Relaxed point defects in BaLiSb (P63/mmc)

Each is one defect in a periodic cell, named by the atoms that it adds and removes. Nearby atoms may have rearranged, and its site needn't be the most stable one. Unless it was free, the lattice is the bulk crystal's, which may come from another functional.

Sb in place of one Li atom (Ba16Li15Sb17, charge +1, atomic moments summing to 0.4 μB), relaxed in r2SCAN+rVV10:
48
Lattice="-4.9047 -8.4952 0 -9.8095 0 0 0 0 -18.215" pbc="T T T"
Li -12.259 -7.072 -16.059
Li -7.339 -7.069 -16.097
Sb -4.899 -5.661 -16.081
Li -4.896 -2.835 -16.056
Sb -9.802 -5.661 -15.977
Li -9.794 -2.826 -15.957
Sb -2.447 -1.411 -15.975
Sb -7.355 -1.415 -15.933
Ba -9.802 -8.487 -13.82
Ba -4.935 -8.457 -13.752
Ba -7.337 -4.289 -13.75
Ba -2.48 -4.257 -13.77
Sb -4.921 -5.647 -11.567
Sb -7.545 -7.23 -11.383
Li -9.82 -5.596 -11.368
Sb -9.786 -2.836 -11.405
Sb -4.828 -2.678 -11.364
Li -7.423 -1.451 -11.411
Li -2.378 -1.471 -11.378
Sb -12.159 -7.089 -11.34
Ba -4.93 -8.462 -9.064
Ba -7.331 -4.277 -9.066
Ba -2.486 -4.252 -9.045
Ba -4.926 -0.006 -8.922
Sb -9.806 -5.655 -6.831
Sb -4.905 -5.663 -6.764
Li -9.807 -2.829 -6.831
Sb -7.371 -1.424 -6.837
Sb -2.449 -1.413 -6.812
Li -12.266 -7.074 -6.74
Li -7.342 -7.07 -6.736
Li -4.903 -2.837 -6.724
Ba -9.805 -8.489 -4.52
Ba -12.25 -4.243 -4.529
Ba -7.368 -4.246 -4.529
Ba -9.811 -0.008 -4.53
Sb -12.263 -7.081 -2.299
Sb -7.364 -7.082 -2.286
Li -9.818 -5.666 -2.283
Li -4.914 -5.666 -2.283
Sb -9.81 -2.832 -2.294
Sb -4.909 -2.829 -2.303
Li -7.366 -1.418 -2.311
Li -2.461 -1.419 -2.291
Ba -12.252 -4.24 -0.062
Ba -7.359 -4.233 -0.058
Ba -9.799 -0.01 -0.058
Ba -4.911 -0.005 -0.059

Sb in place of one Li atom (Ba16Li15Sb17, charge -1, atomic moments summing to 0.4 μB), loosely relaxed in r2SCAN+rVV10:
48
Lattice="-4.9047 -8.4952 0 -9.8095 0 0 0 0 -18.215" pbc="T T T"
Ba -9.814 -0.019 -18.212
Sb -4.905 -5.661 -16.077
Li -12.256 -7.077 -16.006
Li -7.349 -7.075 -15.994
Sb -9.811 -5.65 -15.97
Li -4.898 -2.824 -15.998
Sb -7.372 -1.419 -15.977
Sb -2.442 -1.418 -15.967
Li -9.805 -2.823 -15.806
Ba -4.917 -0.001 -13.771
Ba -4.919 -8.369 -13.621
Ba -7.296 -4.3 -13.647
Ba -2.547 -4.297 -13.647
Sb -7.593 -7.338 -11.384
Sb -12.047 -7.128 -11.386
Li -9.773 -5.639 -11.387
Sb -5.162 -5.608 -11.388
Sb -9.734 -2.845 -11.386
Sb -4.739 -2.57 -11.386
Li -2.32 -1.485 -11.388
Li -7.333 -1.435 -11.387
Ba -4.922 -8.368 -9.161
Ba -7.298 -4.302 -9.132
Ba -2.545 -4.296 -9.131
Ba -4.917 0 -9.007
Li -9.804 -2.824 -6.966
Li -12.254 -7.078 -6.772
Li -7.349 -7.076 -6.78
Sb -9.809 -5.651 -6.805
Li -4.898 -2.825 -6.779
Sb -7.371 -1.419 -6.8
Sb -2.441 -1.419 -6.805
Sb -4.904 -5.662 -6.693
Ba -12.253 -4.239 -4.555
Ba -9.815 -0.019 -4.555
Ba -7.382 -4.235 -4.548
Ba -4.916 -0.001 -4.541
Sb -12.263 -7.081 -2.282
Sb -7.371 -7.081 -2.284
Li -9.827 -5.672 -2.281
Li -4.92 -5.666 -2.277
Sb -9.812 -2.831 -2.283
Sb -4.911 -2.827 -2.283
Li -7.366 -1.415 -2.279
Li -2.475 -1.417 -2.282
Ba -12.255 -4.238 0.001
Ba -7.381 -4.235 -0.005
Ba -4.915 -0.004 -0.009

Sb in place of one Ba atom (Ba15Li16Sb17, charge +1), relaxed in r2SCAN+rVV10:
48
Lattice="-4.9047 -8.4952 0 -9.8095 0 0 0 0 -18.215" pbc="T T T"
Sb -14.135 -8.155 -17.998
Li -4.878 -2.823 -16.362
Li -9.843 -2.68 -16.216
Sb -7.419 -1.293 -16.152
Li -7.246 -7.187 -16.148
Sb -4.818 -5.785 -16.134
Sb -9.736 -5.625 -15.952
Li -12.131 -7.015 -15.935
Sb -2.504 -1.448 -15.95
Ba -9.771 -8.489 -13.679
Ba -7.379 -4.257 -13.691
Ba -12.222 -4.217 -13.691
Ba -0.019 -0.031 -13.685
Sb -12.282 -7.093 -11.45
Sb -7.366 -7.075 -11.434
Li -9.842 -5.683 -11.403
Li -4.917 -5.676 -11.372
Sb -4.93 -2.851 -11.447
Sb -9.808 -2.846 -11.411
Li -2.477 -1.431 -11.377
Li -7.371 -1.424 -11.34
Ba -9.825 -8.481 -9.113
Ba -12.268 -4.275 -9.113
Ba -7.402 -4.29 -9.09
Ba -0.035 -0.006 -9.097
Li -4.932 -2.852 -6.9
Li -12.281 -7.091 -6.826
Sb -4.923 -5.684 -6.814
Li -9.833 -2.854 -6.771
Sb -7.387 -1.42 -6.84
Sb -2.49 -1.437 -6.826
Li -7.386 -7.091 -6.718
Sb -9.859 -5.691 -6.742
Ba -7.346 -4.226 -4.544
Ba -2.545 -4.188 -4.517
Ba -4.922 -0.121 -4.514
Ba -0.047 -0.042 -4.508
Sb -7.431 -7.062 -2.386
Li -9.851 -5.688 -2.334
Sb -9.83 -2.901 -2.341
Li -5.001 -5.726 -2.089
Sb -4.905 -2.83 -2.102
Sb -12.389 -7.154 -2.042
Li -7.466 -1.471 -2.033
Li -2.275 -1.312 -1.907
Ba -7.459 -4.338 -0.118
Ba -9.733 -8.426 -0.022
Ba -12.174 -4.228 -0.017

Sb in place of one Ba atom (Ba15Li16Sb17, charge -1), relaxed in r2SCAN+rVV10:
48
Lattice="-4.9047 -8.4952 0 -9.8095 0 0 0 0 -18.215" pbc="T T T"
Sb -6.073 -7.829 -17.981
Li -12.899 -7.42 -17.157
Li -4.879 -2.806 -16.335
Li -9.738 -2.678 -16.182
Sb -7.298 -1.443 -16.14
Sb -4.897 -5.616 -16.043
Sb -9.767 -5.603 -15.902
Sb -2.444 -1.438 -15.885
Li -7.419 -6.997 -15.828
Ba -14.585 -8.469 -13.791
Ba -9.916 -8.488 -13.795
Ba -7.308 -4.16 -13.754
Ba -12.216 -4.328 -13.745
Li -2.421 -1.42 -11.553
Sb -7.299 -7.092 -11.517
Li -9.751 -5.683 -11.517
Li -4.873 -5.677 -11.36
Sb -9.758 -2.833 -11.44
Sb -4.849 -2.846 -11.377
Sb -12.214 -7.096 -11.344
Li -7.311 -1.436 -11.272
Ba -9.659 -8.493 -9.101
Ba -7.343 -4.34 -9.095
Ba -12.152 -4.236 -9.094
Ba -9.832 -0.052 -9.1
Li -12.163 -7.111 -6.903
Sb -4.827 -5.713 -6.868
Li -4.802 -2.874 -6.925
Sb -7.276 -1.457 -6.91
Sb -2.38 -1.462 -6.761
Sb -9.726 -5.726 -6.726
Li -7.266 -7.134 -6.553
Li -9.736 -2.889 -6.649
Ba -12.253 -4.319 -4.491
Ba -7.167 -4.147 -4.472
Ba -4.955 -0.195 -4.448
Ba -9.572 -0.076 -4.437
Sb -7.268 -7.123 -2.524
Li -9.767 -5.726 -2.422
Sb -9.749 -2.957 -2.413
Li -2.281 -1.472 -2.198
Sb -12.161 -7.108 -2.09
Sb -4.75 -2.913 -2.114
Li -4.75 -5.806 -1.937
Li -8.573 -0.863 -0.877
Ba -7.371 -4.304 -0.112
Ba -9.661 -8.414 -0.009
Ba -12.072 -4.198 -0.004

Sb in place of one Ba atom (Ba15Li16Sb17, charge -3), loosely relaxed in r2SCAN+rVV10:
48
Lattice="-4.9047 -8.4952 0 -9.8095 0 0 0 0 -18.215" pbc="T T T"
Ba -9.564 -8.432 -18.152
Ba -12.198 -4.209 -18.188
Sb -0.807 -1.223 -18.163
Li -13.269 -7.978 -17.358
Li -7.094 -7.117 -16.175
Sb -4.837 -5.625 -16.135
Li -9.664 -2.7 -16.052
Sb -9.622 -5.581 -15.971
Li -4.784 -2.844 -15.969
Sb -7.107 -1.467 -15.811
Sb -2.402 -1.391 -15.527
Ba -14.503 -8.378 -13.813
Ba -12.195 -4.41 -13.8
Ba -9.821 -8.328 -13.747
Ba -7.234 -4.258 -13.748
Li -2.39 -1.388 -11.774
Sb -9.735 -2.796 -11.467
Li -7.292 -1.399 -11.451
Sb -7.276 -7.036 -11.397
Li -9.743 -5.613 -11.412
Sb -4.827 -2.797 -11.379
Sb -12.208 -7.035 -11.294
Li -4.861 -5.616 -11.274
Ba -9.702 -8.445 -9.134
Ba -7.373 -4.197 -9.09
Ba -12.161 -4.102 -9.118
Ba -0.038 -0.029 -9.107
Li -12.22 -7.005 -6.979
Sb -4.879 -5.603 -6.938
Li -4.866 -2.75 -6.943
Sb -7.348 -1.341 -6.908
Sb -9.823 -5.597 -6.822
Sb -2.453 -1.352 -6.773
Li -7.372 -7.002 -6.568
Li -9.804 -2.774 -6.42
Ba -9.909 -8.469 -4.501
Ba -4.833 -8.281 -4.468
Ba -7.155 -4.117 -4.496
Ba -2.634 -4.245 -4.446
Sb -9.81 -2.792 -2.73
Sb -7.504 -6.93 -2.614
Li -9.875 -5.587 -2.401
Sb -4.924 -2.655 -2.171
Li -2.401 -1.257 -2.18
Sb -12.268 -7.034 -2.079
Li -7.539 -1.234 -1.965
Li -5.194 -6.963 -0.989
Ba -7.421 -4.068 -0.072

Sb in place of one Ba atom (Ba15Li16Sb17, charge -5), loosely relaxed in r2SCAN+rVV10:
48
Lattice="-4.9047 -8.4952 0 -9.8095 0 0 0 0 -18.215" pbc="T T T"
Ba -7.475 -4.374 -18.12
Li -9.626 -1.672 -16.909
Li -6.358 -7.506 -16.774
Sb -9.938 -5.771 -16.09
Sb -2.523 -1.481 -16.148
Li -12.47 -7.212 -15.962
Li -4.909 -2.863 -15.725
Sb -7.248 -1.51 -15.355
Sb -4.906 -5.558 -15.296
Ba -9.638 -8.404 -13.782
Ba -7.675 -4.432 -13.781
Ba -12.067 -4.166 -13.778
Ba -0.142 -0.119 -13.733
Li -4.916 -5.598 -11.969
Li -7.294 -1.47 -11.925
Sb -12.256 -7.088 -11.468
Sb -7.355 -7.097 -11.279
Sb -9.814 -2.833 -11.276
Sb -4.866 -2.82 -11.326
Li -9.845 -5.693 -11.213
Li -2.484 -1.438 -11.186
Ba -7.311 -4.236 -9.168
Ba -14.61 -8.431 -9.14
Ba -2.545 -4.369 -9.11
Ba -5.048 -0.025 -9.107
Sb -9.834 -5.677 -6.974
Sb -2.483 -1.437 -6.977
Li -7.406 -7.089 -6.887
Li -9.835 -2.873 -6.935
Li -4.964 -2.873 -6.892
Sb -4.972 -5.695 -6.797
Sb -7.418 -1.457 -6.81
Li -12.253 -7.077 -6.266
Ba -7.462 -4.293 -4.452
Ba -2.597 -4.064 -4.469
Ba -4.845 -0.244 -4.457
Ba -0.208 -0.131 -4.411
Sb -12.249 -7.067 -3.033
Li -9.963 -5.747 -2.447
Sb -7.605 -7.104 -2.318
Sb -9.951 -3.021 -2.255
Sb -5.182 -2.994 -2.166
Li -4.993 -6.052 -2.016
Li -7.81 -1.259 -1.95
Li -1.401 -0.775 -0.916
Sb -13.779 -7.846 -0.065
Ba -2.631 -4.47 -0.017
Ba -5.213 -0.063 -0.021

Sb in place of one Ba atom (Ba15Li16Sb17, charge -2, atomic moments summing to 0.4 μB), relaxed in r2SCAN+rVV10:
48
Lattice="-4.9047 -8.4952 0 -9.8095 0 0 0 0 -18.215" pbc="T T T"
Ba -12.214 -4.198 -18.201
Ba -9.638 -8.453 -18.139
Li -13.298 -7.962 -17.385
Li -7.112 -7.085 -16.18
Sb -4.825 -5.623 -16.14
Li -9.649 -2.661 -16.078
Sb -9.632 -5.561 -16.004
Li -4.809 -2.845 -15.963
Sb -7.138 -1.449 -15.859
Sb -2.389 -1.396 -15.595
Ba -14.495 -8.377 -13.795
Ba -9.831 -8.324 -13.758
Ba -12.164 -4.4 -13.787
Ba -7.262 -4.248 -13.751
Li -2.384 -1.385 -11.711
Sb -9.736 -2.796 -11.459
Sb -7.277 -7.04 -11.404
Li -9.738 -5.614 -11.406
Sb -4.822 -2.792 -11.408
Li -7.29 -1.398 -11.438
Sb -12.198 -7.036 -11.307
Li -4.856 -5.614 -11.286
Ba -9.71 -8.455 -9.123
Ba -7.378 -4.196 -9.105
Ba -12.152 -4.121 -9.115
Ba -9.83 -0.038 -9.118
Li -12.219 -7.022 -6.966
Sb -4.878 -5.617 -6.918
Li -4.864 -2.765 -6.896
Sb -7.34 -1.359 -6.881
Sb -9.805 -5.607 -6.792
Sb -2.441 -1.369 -6.749
Li -7.35 -7.025 -6.648
Li -9.794 -2.783 -6.512
Ba -9.886 -8.47 -4.491
Ba -4.836 -8.324 -4.452
Ba -7.189 -4.16 -4.488
Ba -2.613 -4.278 -4.443
Sb -9.809 -2.817 -2.582
Sb -7.448 -6.976 -2.504
Li -9.862 -5.63 -2.301
Li -2.486 -1.339 -2.26
Sb -4.934 -2.695 -2.198
Sb -12.256 -7.052 -2.082
Li -7.494 -1.274 -1.974
Li -5.06 -6.713 -1.028
Ba -7.358 -4.124 -0.064
Sb -0.998 -0.989 -0.006

Sb in place of one Ba atom (Ba15Li16Sb17, charge -4, atomic moments summing to 0.3 μB), relaxed in r2SCAN+rVV10:
48
Lattice="-4.9047 -8.4952 0 -9.8095 0 0 0 0 -18.215" pbc="T T T"
Ba -7.449 -4.358 -18.098
Li -9.601 -1.691 -16.989
Li -6.412 -7.469 -16.829
Sb -2.473 -1.455 -16.166
Sb -9.909 -5.765 -16.076
Li -12.407 -7.188 -15.981
Li -4.887 -2.857 -15.778
Sb -4.899 -5.579 -15.365
Sb -7.248 -1.505 -15.408
Ba -9.636 -8.417 -13.788
Ba -7.634 -4.426 -13.772
Ba -12.079 -4.165 -13.787
Ba -0.139 -0.12 -13.731
Li -4.908 -5.618 -11.934
Li -7.301 -1.466 -11.904
Sb -12.259 -7.094 -11.468
Sb -7.363 -7.105 -11.274
Sb -9.824 -2.842 -11.272
Sb -4.879 -2.834 -11.34
Li -9.852 -5.699 -11.242
Li -2.494 -1.448 -11.181
Ba -7.324 -4.247 -9.158
Ba -14.626 -8.442 -9.13
Ba -2.553 -4.375 -9.105
Ba -5.05 -0.036 -9.103
Sb -2.509 -1.453 -6.963
Li -7.427 -7.1 -6.884
Sb -9.874 -5.701 -6.896
Li -9.856 -2.889 -6.936
Li -4.98 -2.883 -6.864
Sb -4.988 -5.709 -6.783
Sb -7.439 -1.466 -6.799
Li -12.302 -7.106 -6.356
Ba -2.585 -4.1 -4.453
Ba -4.867 -0.21 -4.451
Ba -7.475 -4.305 -4.448
Ba -0.229 -0.138 -4.409
Sb -12.301 -7.093 -2.859
Li -9.952 -5.732 -2.365
Sb -7.601 -7.101 -2.284
Sb -9.945 -3 -2.203
Sb -5.168 -2.975 -2.181
Li -5.055 -5.959 -2.031
Li -7.745 -1.348 -1.966
Li -1.406 -0.762 -0.933
Sb -13.689 -7.759 -0.171
Ba -2.611 -4.418 -0.02
Ba -5.166 -0.066 -0.018

Li in place of one Sb atom (Ba16Li17Sb15, charge +2), loosely relaxed in r2SCAN+rVV10:
48
Lattice="-4.9047 -8.4952 0 -9.8095 0 0 0 0 -18.215" pbc="T T T"
Li -7.564 -7.197 -15.961
Li -11.995 -7.253 -15.923
Li -4.859 -5.661 -15.944
Sb -9.819 -5.619 -15.947
Li -9.792 -2.828 -15.934
Li -4.923 -2.536 -15.927
Sb -7.404 -1.443 -15.938
Sb -2.417 -1.446 -15.948
Ba -9.782 -8.486 -13.546
Ba -12.126 -4.173 -13.516
Ba -7.451 -4.19 -13.535
Ba -9.803 -0.126 -13.533
Sb -12.28 -7.075 -11.411
Sb -7.35 -7.076 -11.369
Sb -4.91 -2.851 -11.407
Li -4.918 -5.671 -11.33
Sb -9.809 -2.833 -11.28
Li -9.815 -5.694 -11.222
Li -7.344 -1.409 -11.249
Li -2.482 -1.406 -11.219
Ba -7.342 -4.26 -9.051
Ba -2.479 -4.265 -9.05
Ba -4.919 -0.006 -9.062
Ba -4.905 -8.475 -9.046
Li -12.251 -7.083 -6.825
Li -7.358 -7.082 -6.845
Sb -9.812 -5.669 -6.824
Sb -4.904 -5.663 -6.831
Li -9.802 -2.832 -6.83
Li -4.901 -2.823 -6.827
Sb -7.352 -1.414 -6.814
Sb -2.455 -1.418 -6.825
Ba -9.807 -8.494 -4.612
Ba -4.912 -8.468 -4.628
Ba -7.34 -4.266 -4.624
Ba -2.476 -4.264 -4.621
Li -9.816 -5.698 -2.435
Sb -9.813 -2.838 -2.376
Li -7.348 -1.411 -2.446
Li -2.485 -1.408 -2.436
Sb -12.283 -7.077 -2.256
Sb -7.353 -7.078 -2.275
Li -4.921 -5.671 -2.326
Sb -4.914 -2.851 -2.259
Ba -9.803 -8.494 -0.103
Ba -12.126 -4.177 -0.141
Ba -7.448 -4.176 -0.118
Ba -9.786 -0.122 -0.116

Li in place of one Sb atom (Ba16Li17Sb15, charge -2), relaxed in r2SCAN+rVV10:
48
Lattice="-4.9047 -8.4952 0 -9.8095 0 0 0 0 -18.215" pbc="T T T"
Li -7.485 -7.128 -15.968
Li -4.785 -5.622 -15.952
Li -12.157 -7.213 -15.931
Sb -9.795 -5.661 -15.941
Li -9.802 -2.833 -15.936
Li -4.989 -2.687 -15.932
Sb -7.39 -1.44 -15.932
Sb -2.466 -1.396 -15.938
Ba -12.233 -4.232 -13.658
Ba -7.412 -4.229 -13.622
Ba -9.82 -0.053 -13.64
Ba -4.945 -0.014 -13.599
Li -4.905 -5.665 -11.676
Sb -7.35 -7.078 -11.354
Sb -12.255 -7.085 -11.313
Li -9.815 -5.667 -11.337
Sb -9.801 -2.832 -11.312
Sb -4.905 -2.826 -11.319
Li -7.37 -1.422 -11.3
Li -2.456 -1.419 -11.343
Ba -9.785 -8.491 -9.098
Ba -4.886 -8.462 -9.109
Ba -7.311 -4.26 -9.109
Ba -2.462 -4.26 -9.113
Li -12.23 -7.082 -6.827
Li -7.337 -7.079 -6.839
Sb -9.795 -5.661 -6.83
Sb -4.891 -5.664 -6.832
Li -9.78 -2.827 -6.822
Li -4.883 -2.819 -6.829
Sb -7.349 -1.419 -6.824
Sb -2.437 -1.416 -6.831
Ba -9.781 -8.488 -4.565
Ba -4.895 -8.456 -4.552
Ba -7.309 -4.269 -4.551
Ba -2.467 -4.262 -4.546
Sb -12.258 -7.087 -2.352
Sb -9.806 -2.833 -2.359
Li -7.373 -1.424 -2.386
Sb -7.355 -7.079 -2.293
Li -9.818 -5.669 -2.322
Sb -4.908 -2.828 -2.343
Li -2.462 -1.419 -2.313
Li -4.909 -5.668 -1.967
Ba -4.96 -0.022 -0.061
Ba -12.239 -4.236 -0.002
Ba -7.416 -4.22 -0.041
Ba -9.815 -0.064 -0.024

Li in place of one Sb atom (Ba16Li17Sb15, charge +1, atomic moments summing to 0.3 μB), relaxed in r2SCAN+rVV10:
48
Lattice="-4.9047 -8.4952 0 -9.8095 0 0 0 0 -18.215" pbc="T T T"
Li -7.516 -7.167 -15.951
Li -4.788 -5.618 -15.954
Li -4.951 -2.63 -15.953
Li -12.088 -7.217 -15.923
Sb -9.808 -5.641 -15.937
Li -9.798 -2.832 -15.932
Sb -7.391 -1.433 -15.931
Sb -2.437 -1.434 -15.94
Ba -12.193 -4.214 -13.581
Ba -7.407 -4.207 -13.598
Ba -9.796 -0.075 -13.601
Ba -4.898 -0.008 -13.597
Sb -12.273 -7.082 -11.394
Sb -7.349 -7.079 -11.389
Sb -9.814 -2.839 -11.358
Sb -4.908 -2.849 -11.394
Li -9.816 -5.686 -11.308
Li -4.918 -5.674 -11.335
Li -7.356 -1.418 -11.304
Li -2.472 -1.415 -11.308
Ba -4.906 -8.491 -9.08
Ba -7.351 -4.256 -9.081
Ba -2.463 -4.256 -9.075
Ba -4.909 -0.005 -9.084
Li -12.247 -7.081 -6.825
Li -7.348 -7.077 -6.843
Sb -9.806 -5.664 -6.834
Sb -4.903 -5.664 -6.834
Li -9.795 -2.828 -6.826
Li -4.895 -2.825 -6.826
Sb -7.351 -1.415 -6.822
Sb -2.449 -1.416 -6.835
Ba -9.804 -8.493 -4.574
Ba -4.917 -8.484 -4.576
Ba -7.352 -4.262 -4.575
Ba -2.464 -4.253 -4.581
Li -7.355 -1.414 -2.385
Sb -12.273 -7.076 -2.275
Li -9.815 -5.68 -2.35
Li -4.918 -5.667 -2.316
Sb -9.815 -2.832 -2.31
Sb -4.907 -2.842 -2.275
Li -2.473 -1.409 -2.34
Sb -7.348 -7.073 -2.247
Ba -12.194 -4.215 -0.084
Ba -7.412 -4.193 -0.067
Ba -9.784 -0.079 -0.068
Ba -4.913 -0.002 -0.068

Li in place of one Sb atom (Ba16Li17Sb15, charge -1, atomic moments summing to 0.2 μB), relaxed in r2SCAN+rVV10:
48
Lattice="-4.9047 -8.4952 0 -9.8095 0 0 0 0 -18.215" pbc="T T T"
Ba -12.237 -4.239 -18.207
Li -12.164 -7.138 -15.936
Li -7.478 -7.144 -15.95
Sb -9.791 -5.663 -15.939
Li -4.867 -5.651 -15.941
Li -9.792 -2.829 -15.935
Li -4.948 -2.701 -15.935
Sb -7.37 -1.408 -15.935
Sb -2.467 -1.419 -15.94
Ba -12.236 -4.236 -13.669
Ba -7.386 -4.248 -13.656
Ba -0.015 -0.026 -13.658
Ba -4.926 -0.004 -13.627
Li -4.908 -5.666 -11.559
Sb -7.36 -7.084 -11.353
Li -9.821 -5.665 -11.359
Sb -9.799 -2.833 -11.359
Li -7.37 -1.424 -11.356
Li -2.457 -1.426 -11.365
Sb -12.249 -7.087 -11.338
Sb -4.902 -2.821 -11.346
Ba -9.793 -8.494 -9.093
Ba -4.9 -8.479 -9.116
Ba -7.331 -4.261 -9.117
Ba -2.461 -4.257 -9.106
Li -12.235 -7.078 -6.827
Li -7.335 -7.077 -6.84
Sb -9.798 -5.66 -6.832
Sb -4.894 -5.665 -6.832
Li -9.786 -2.829 -6.827
Li -4.883 -2.825 -6.827
Sb -7.353 -1.42 -6.825
Sb -2.438 -1.418 -6.831
Ba -9.789 -8.492 -4.568
Ba -2.462 -4.257 -4.555
Ba -4.905 -8.476 -4.545
Ba -7.331 -4.268 -4.544
Sb -12.25 -7.088 -2.327
Sb -7.361 -7.085 -2.3
Li -9.822 -5.667 -2.297
Sb -9.798 -2.834 -2.304
Sb -4.901 -2.822 -2.32
Li -7.37 -1.425 -2.324
Li -2.458 -1.426 -2.293
Li -4.909 -5.667 -2.096
Ba -7.386 -4.24 -0.008
Ba -9.816 -0.03 -0.004
Ba -4.936 -0.01 -0.036

Ba in place of one Sb atom (Ba17Li16Sb15, charge +1, atomic moments summing to 0.6 μB), loosely relaxed in r2SCAN+rVV10:
48
Lattice="-4.9047 -8.4952 0 -9.8095 0 0 0 0 -18.215" pbc="T T T"
Ba -4.356 -5.544 -16.42
Li -5.025 -2.329 -15.993
Sb -7.521 -1.522 -16.006
Li -11.793 -7.501 -15.864
Li -7.597 -7.206 -15.939
Sb -9.969 -5.646 -15.945
Sb -2.528 -1.539 -15.944
Li -9.895 -2.873 -15.816
Ba -7.411 -4.227 -13.556
Ba -9.809 -0.019 -13.574
Ba -4.903 -0.022 -13.468
Ba -12.2 -4.2 -13.438
Sb -7.37 -7.076 -11.36
Sb -9.82 -2.828 -11.375
Sb -12.271 -7.085 -11.271
Li -9.834 -5.681 -11.299
Sb -4.921 -2.831 -11.269
Li -2.481 -1.409 -11.302
Li -4.921 -5.665 -11.247
Li -7.377 -1.414 -11.212
Ba -9.782 -8.477 -9.054
Ba -7.405 -4.273 -9.058
Ba -12.236 -4.228 -9.059
Ba -0.051 -0.025 -9.064
Li -12.247 -7.078 -6.967
Li -4.897 -2.818 -6.963
Sb -4.908 -5.662 -6.926
Sb -7.361 -1.414 -6.889
Li -7.355 -7.078 -6.729
Sb -9.813 -5.662 -6.725
Sb -2.457 -1.415 -6.727
Li -9.801 -2.825 -6.647
Ba -14.647 -8.411 -4.629
Ba -2.566 -4.306 -4.634
Ba -7.259 -4.221 -4.63
Ba -4.988 -0.042 -4.615
Li -9.822 -5.679 -2.636
Li -2.481 -1.399 -2.648
Sb -9.769 -2.8 -2.542
Sb -7.365 -7.075 -2.404
Li -7.343 -1.398 -2.302
Sb -12.295 -7.056 -2.185
Li -4.935 -5.66 -2.157
Sb -4.907 -2.843 -2.217
Ba -11.952 -4.04 -0.324
Ba -9.742 -8.442 -0.176
Ba -9.909 -0.213 -0.162
Ba -7.564 -4.234 -0.145

Ba in place of one Sb atom (Ba17Li16Sb15, charge +3), loosely relaxed in r2SCAN+rVV10:
48
Lattice="-4.9047 -8.4952 0 -9.8095 0 0 0 0 -18.215" pbc="T T T"
Ba -4.574 -5.551 -17.181
Sb -7.508 -1.483 -15.993
Li -11.829 -7.418 -15.877
Sb -9.906 -5.615 -15.91
Li -4.996 -2.341 -15.919
Sb -2.467 -1.499 -15.907
Li -7.628 -7.216 -15.833
Li -9.852 -2.853 -15.611
Ba -14.7 -8.491 -13.518
Ba -7.334 -4.235 -13.526
Ba -2.458 -4.245 -13.474
Ba -4.902 -0.012 -13.432
Sb -9.823 -2.836 -11.417
Sb -12.277 -7.084 -11.274
Sb -7.362 -7.076 -11.333
Li -9.83 -5.677 -11.334
Sb -4.915 -2.839 -11.27
Li -2.474 -1.419 -11.328
Li -7.36 -1.415 -11.204
Li -4.913 -5.666 -11.081
Ba -7.45 -4.26 -9.051
Ba -9.771 -8.471 -9.035
Ba -12.183 -4.196 -9.026
Ba -0.06 -0.074 -9.046
Li -12.257 -7.084 -7.014
Li -4.905 -2.825 -7.006
Sb -4.908 -5.665 -6.947
Li -7.367 -7.085 -6.788
Sb -7.353 -1.413 -6.838
Sb -9.823 -5.681 -6.651
Sb -2.473 -1.419 -6.641
Li -9.812 -2.833 -6.51
Ba -4.844 -8.374 -4.66
Ba -7.229 -4.251 -4.663
Ba -2.604 -4.337 -4.636
Ba -5.001 -0.047 -4.604
Li -2.493 -1.395 -2.75
Li -9.813 -5.703 -2.721
Sb -9.75 -2.804 -2.688
Li -4.962 -5.685 -2.369
Li -7.312 -1.389 -2.352
Sb -7.333 -7.065 -2.295
Sb -12.359 -7.006 -1.995
Sb -4.889 -2.938 -2.006
Ba -11.743 -3.933 -0.315
Ba -7.713 -4.15 -0.19
Ba -9.912 -0.391 -0.209
Ba -9.718 -8.439 -0.088

Ba in place of one Sb atom (Ba17Li16Sb15, charge +5), loosely relaxed in r2SCAN+rVV10:
48
Lattice="-4.9047 -8.4952 0 -9.8095 0 0 0 0 -18.215" pbc="T T T"
Li -4.905 -2.384 -16.089
Li -11.864 -7.314 -16.043
Sb -7.418 -1.456 -15.886
Sb -9.805 -5.598 -15.83
Sb -2.389 -1.446 -15.846
Li -9.805 -2.836 -15.527
Li -7.691 -7.272 -15.41
Ba -12.187 -4.2 -13.398
Ba -7.399 -4.127 -13.386
Ba -9.733 -0.114 -13.391
Ba -5.025 -0.091 -13.379
Sb -7.354 -7.077 -11.484
Sb -12.297 -7.071 -11.256
Li -9.822 -5.692 -11.251
Li -4.918 -5.672 -11.266
Sb -4.915 -2.868 -11.225
Sb -9.823 -2.841 -11.217
Li -2.482 -1.413 -11.211
Li -7.366 -1.421 -10.904
Ba -9.746 -8.444 -9.017
Ba -4.984 -8.419 -8.988
Ba -7.343 -4.361 -8.984
Ba -2.474 -4.272 -8.974
Li -12.256 -7.075 -6.852
Li -9.803 -2.828 -6.941
Li -4.901 -2.824 -6.891
Sb -7.344 -1.405 -6.904
Sb -9.803 -5.681 -6.701
Sb -2.464 -1.402 -6.729
Li -7.355 -7.078 -6.584
Sb -4.894 -5.656 -6.572
Ba -12.216 -4.201 -4.655
Ba -7.407 -4.143 -4.669
Ba -9.763 -0.094 -4.671
Ba -4.996 -0.056 -4.622
Li -4.903 -5.666 -3.391
Li -9.798 -5.718 -2.642
Li -2.499 -1.37 -2.593
Sb -9.812 -2.829 -2.503
Li -7.295 -1.379 -2.368
Sb -7.279 -7.033 -2.308
Sb -12.316 -7.037 -2.091
Sb -4.895 -2.892 -2.081
Ba -4.995 -5.709 -0.272
Ba -9.624 -8.379 -0.077
Ba -11.839 -4.015 -0.105
Ba -7.843 -3.996 -0.055
Ba -9.812 -0.537 -0.061
